Relaxed surfaces of Co3GaGe2 (P6/mmm)

Miller indices refer to the conventional cell with roughly a = 5.0 Å, c = 4.0 Å. A slab's termination, or an adsorbate's site, needn't be the most stable one. Unless it was free, the lattice is the bulk crystal's, which may come from another functional.

A (0001) slab with CO2H added as an adsorbate (CCo36Ga12Ge24HO2, net moment 10.6 μB), relaxed in r2SCAN with the first 36 atoms held:
76
Lattice="7.3631 4.3553 0 -7.3631 4.3553 0 0 0 27.5056" pbc="T T F"
Ge -4.909 2.909 5.748
Ge 0 2.909 5.748
Ge 4.909 2.909 5.748
Ge -4.909 5.802 5.748
Ge 0 5.802 5.748
Ge 4.909 5.802 5.748
Ga 0 0 7.622
Ga -2.454 4.355 7.622
Ga 2.454 4.355 7.622
Co -3.682 2.178 7.703
Co -1.227 2.178 7.703
Co 1.227 2.178 7.703
Co 3.682 2.178 7.703
Co -4.909 4.355 7.692
Co 0 4.355 7.692
Co 4.909 4.355 7.692
Co -1.227 6.533 7.703
Co 1.227 6.533 7.703
Ge -4.909 2.92 9.613
Ge 0 2.92 9.613
Ge 4.909 2.92 9.613
Ge -4.909 5.79 9.613
Ge 0 5.79 9.613
Ge 4.909 5.79 9.613
Ga 0 0 11.54
Co -3.682 2.178 11.54
Co -1.227 2.178 11.54
Co 1.227 2.178 11.54
Co 3.682 2.178 11.54
Co -4.909 4.355 11.54
Ga -2.454 4.355 11.54
Co 0 4.355 11.54
Ga 2.454 4.355 11.54
Co 4.909 4.355 11.54
Co -1.227 6.533 11.54
Co 1.227 6.533 11.54
Ge -4.909 2.917 13.467
Ge -0.004 2.921 13.46
Ge 4.913 2.921 13.46
Ge -4.909 5.784 13.462
Ge 0.01 5.803 13.463
Ge 4.899 5.803 13.463
Ga 0 0.011 15.41
Co -3.691 2.188 15.418
Co -1.237 2.189 15.389
Co 1.228 2.181 15.38
Co 3.681 2.181 15.38
Co -4.909 4.35 15.397
Ga -2.455 4.366 15.41
Co 0.002 4.365 15.375
Ga 2.454 4.358 15.403
Co 4.907 4.365 15.375
Co -1.217 6.544 15.389
Co 1.236 6.543 15.418
Ge 0 2.936 17.274
Ge 4.909 2.936 17.274
Ge -4.909 5.791 17.282
Ge 0.016 5.781 17.296
Ge 4.893 5.781 17.296
Ge -4.909 2.928 17.374
Co -1.228 2.172 19.216
Co 1.208 2.174 19.235
Co -3.662 6.529 19.235
Co -1.226 6.527 19.216
Co -0.007 4.336 19.265
Co 4.916 4.336 19.265
Co -4.909 4.43 19.33
Co 1.197 6.453 19.379
Co 3.712 6.453 19.379
Ga -0.008 0.012 19.533
Ga -2.446 4.367 19.533
Ga 2.454 4.249 19.553
C -4.909 3.666 21.01
O 2.454 6.751 21.116
H -4.909 5.262 21.962
O -4.909 4.315 22.17

A (0001) slab with CO2H added as an adsorbate (CCo36Ga12Ge24HO2, net moment 10.8 μB), relaxed in r2SCAN with the first 36 atoms held:
76
Lattice="7.3631 4.3553 0 -7.3631 4.3553 0 0 0 27.5056" pbc="T T F"
Ge -4.909 2.909 5.748
Ge 0 2.909 5.748
Ge 4.909 2.909 5.748
Ge -4.909 5.802 5.748
Ge 0 5.802 5.748
Ge 4.909 5.802 5.748
Ga 0 0 7.622
Ga -2.454 4.355 7.622
Ga 2.454 4.355 7.622
Co -3.682 2.178 7.703
Co -1.227 2.178 7.703
Co 1.227 2.178 7.703
Co 3.682 2.178 7.703
Co -4.909 4.355 7.692
Co 0 4.355 7.692
Co 4.909 4.355 7.692
Co -1.227 6.533 7.703
Co 1.227 6.533 7.703
Ge -4.909 2.92 9.613
Ge 0 2.92 9.613
Ge 4.909 2.92 9.613
Ge -4.909 5.79 9.613
Ge 0 5.79 9.613
Ge 4.909 5.79 9.613
Ga 0 0 11.54
Co -3.682 2.178 11.54
Co -1.227 2.178 11.54
Co 1.227 2.178 11.54
Co 3.682 2.178 11.54
Co -4.909 4.355 11.54
Ga -2.454 4.355 11.54
Co 0 4.355 11.54
Ga 2.454 4.355 11.54
Co 4.909 4.355 11.54
Co -1.227 6.533 11.54
Co 1.227 6.533 11.54
Ge -4.91 2.915 13.465
Ge 0.002 2.911 13.462
Ge 4.904 2.914 13.463
Ge -4.91 5.795 13.465
Ge 0.002 5.799 13.462
Ge 4.904 5.797 13.463
Ga -0.001 0 15.417
Co -1.23 2.178 15.387
Co 1.229 2.175 15.406
Co 3.676 2.176 15.406
Co -4.911 4.355 15.385
Ga -2.458 4.355 15.409
Co -0.004 4.355 15.372
Ga 2.452 4.355 15.412
Co 4.907 4.355 15.375
Co -1.23 6.533 15.387
Co 1.229 6.536 15.406
Co 3.676 6.535 15.406
Ge -4.907 2.934 17.321
Ge -0.007 2.936 17.285
Ge 4.906 2.94 17.288
Ge -4.907 5.776 17.321
Ge -0.007 5.774 17.285
Ge 4.906 5.77 17.288
Co -1.226 2.177 19.22
Co -1.226 6.533 19.22
Co -3.66 2.174 19.301
Co 1.213 2.187 19.277
Co -4.896 4.355 19.334
Co 0.009 4.355 19.272
Co 4.905 4.355 19.292
Co -3.66 6.537 19.301
Co 1.213 6.524 19.277
Ga -2.427 4.355 19.583
Ga 2.457 4.355 19.622
Ga 7.314 4.355 19.791
C -5.273 4.355 21.175
O -6.453 4.355 21.632
O -4.292 4.355 22.091
H -4.712 4.355 22.969

A (0001) slab with CO2H added as an adsorbate (CCo36Ga12Ge24HO2, net moment 10.9 μB), relaxed in r2SCAN with the first 36 atoms held:
76
Lattice="7.3631 4.3553 0 -7.3631 4.3553 0 0 0 27.5056" pbc="T T F"
Ge -4.909 2.909 5.748
Ge 0 2.909 5.748
Ge 4.909 2.909 5.748
Ge -4.909 5.802 5.748
Ge 0 5.802 5.748
Ge 4.909 5.802 5.748
Ga 0 0 7.622
Ga -2.454 4.355 7.622
Ga 2.454 4.355 7.622
Co -3.682 2.178 7.703
Co -1.227 2.178 7.703
Co 1.227 2.178 7.703
Co 3.682 2.178 7.703
Co -4.909 4.355 7.692
Co 0 4.355 7.692
Co 4.909 4.355 7.692
Co -1.227 6.533 7.703
Co 1.227 6.533 7.703
Ge -4.909 2.92 9.613
Ge 0 2.92 9.613
Ge 4.909 2.92 9.613
Ge -4.909 5.79 9.613
Ge 0 5.79 9.613
Ge 4.909 5.79 9.613
Ga 0 0 11.54
Co -3.682 2.178 11.54
Co -1.227 2.178 11.54
Co 1.227 2.178 11.54
Co 3.682 2.178 11.54
Co -4.909 4.355 11.54
Ga -2.454 4.355 11.54
Co 0 4.355 11.54
Ga 2.454 4.355 11.54
Co 4.909 4.355 11.54
Co -1.227 6.533 11.54
Co 1.227 6.533 11.54
Ge 2.44 1.445 13.463
Ge -2.439 1.451 13.461
Ge -4.911 2.925 13.458
Ge 0.002 2.919 13.47
Ge 4.907 2.911 13.457
Ge -0.002 5.776 13.464
Co -3.677 2.187 15.369
Co -1.213 2.187 15.427
Co 1.22 2.189 15.421
Co 3.673 2.182 15.382
Co 0.005 4.346 15.427
Co -4.915 4.364 15.38
Ga -2.457 4.359 15.417
Ga 2.459 4.364 15.399
Co 4.914 4.358 15.358
Co -1.228 6.526 15.381
Co 1.225 6.53 15.376
Ga 0 8.708 15.409
Ge -4.909 2.929 17.265
Ge 4.907 2.937 17.265
Ge -4.93 5.793 17.302
Ge 0 5.78 17.297
Ge 4.895 5.77 17.267
Ge 0.034 2.933 17.403
Co -3.679 2.181 19.207
Co -4.921 4.337 19.24
Co 4.919 4.354 19.247
Co -3.675 6.535 19.204
Co -1.243 6.53 19.208
Co 1.237 6.534 19.212
Co -1.272 2.148 19.307
Co 1.278 2.129 19.448
Ga -2.512 4.368 19.542
Co -0.014 4.417 19.45
Ga 2.508 4.386 19.525
Ga -0.015 8.643 19.558
O 0.916 2.165 21.422
O -0.1 4.163 21.425
C 0.382 3.15 21.991
H 0.33 3.124 23.087

A (0001) slab with CO2H added as an adsorbate (CCo36Ga12Ge24HO2, net moment 11 μB), relaxed in r2SCAN with the first 36 atoms held:
76
Lattice="7.3631 4.3553 0 -7.3631 4.3553 0 0 0 27.5056" pbc="T T F"
Ge -4.909 2.909 5.748
Ge 0 2.909 5.748
Ge 4.909 2.909 5.748
Ge -4.909 5.802 5.748
Ge 0 5.802 5.748
Ge 4.909 5.802 5.748
Ga 0 0 7.622
Ga -2.454 4.355 7.622
Ga 2.454 4.355 7.622
Co -3.682 2.178 7.703
Co -1.227 2.178 7.703
Co 1.227 2.178 7.703
Co 3.682 2.178 7.703
Co -4.909 4.355 7.692
Co 0 4.355 7.692
Co 4.909 4.355 7.692
Co -1.227 6.533 7.703
Co 1.227 6.533 7.703
Ge -4.909 2.92 9.613
Ge 0 2.92 9.613
Ge 4.909 2.92 9.613
Ge -4.909 5.79 9.613
Ge 0 5.79 9.613
Ge 4.909 5.79 9.613
Ga 0 0 11.54
Co -3.682 2.178 11.54
Co -1.227 2.178 11.54
Co 1.227 2.178 11.54
Co 3.682 2.178 11.54
Co -4.909 4.355 11.54
Ga -2.454 4.355 11.54
Co 0 4.355 11.54
Ga 2.454 4.355 11.54
Co 4.909 4.355 11.54
Co -1.227 6.533 11.54
Co 1.227 6.533 11.54
Ge -4.903 2.916 13.461
Ge -0.005 2.913 13.459
Ge 4.909 2.924 13.467
Ge -4.903 5.795 13.461
Ge -0.005 5.797 13.459
Ge 4.909 5.786 13.467
Co -1.23 2.175 15.394
Co 1.227 2.178 15.38
Co 3.684 2.182 15.396
Ga -7.361 4.355 15.415
Co -4.906 4.355 15.379
Ga -2.455 4.355 15.414
Co -0.003 4.355 15.376
Ga 2.452 4.355 15.409
Co 4.909 4.355 15.418
Co -1.23 6.536 15.394
Co 1.227 6.533 15.38
Co 3.684 6.529 15.396
Ge -4.913 2.932 17.283
Ge 0.004 2.929 17.283
Ge 4.91 2.93 17.325
Ge -4.913 5.779 17.283
Ge 0.004 5.781 17.283
Ge 4.91 5.78 17.325
Co -1.226 2.192 19.232
Co 1.219 2.173 19.24
Co 3.662 2.172 19.248
Co -1.226 6.519 19.232
Co 1.219 6.538 19.24
Co 3.662 6.539 19.248
Co -4.912 4.355 19.27
Co -0.027 4.355 19.263
Co 4.902 4.355 19.481
Ga -2.469 4.355 19.583
Ga 2.392 4.355 19.577
Ga -7.32 4.355 19.86
O 4.858 4.355 21.463
O 7.077 4.355 21.84
C 5.873 4.355 22.206
H 5.684 4.355 23.287
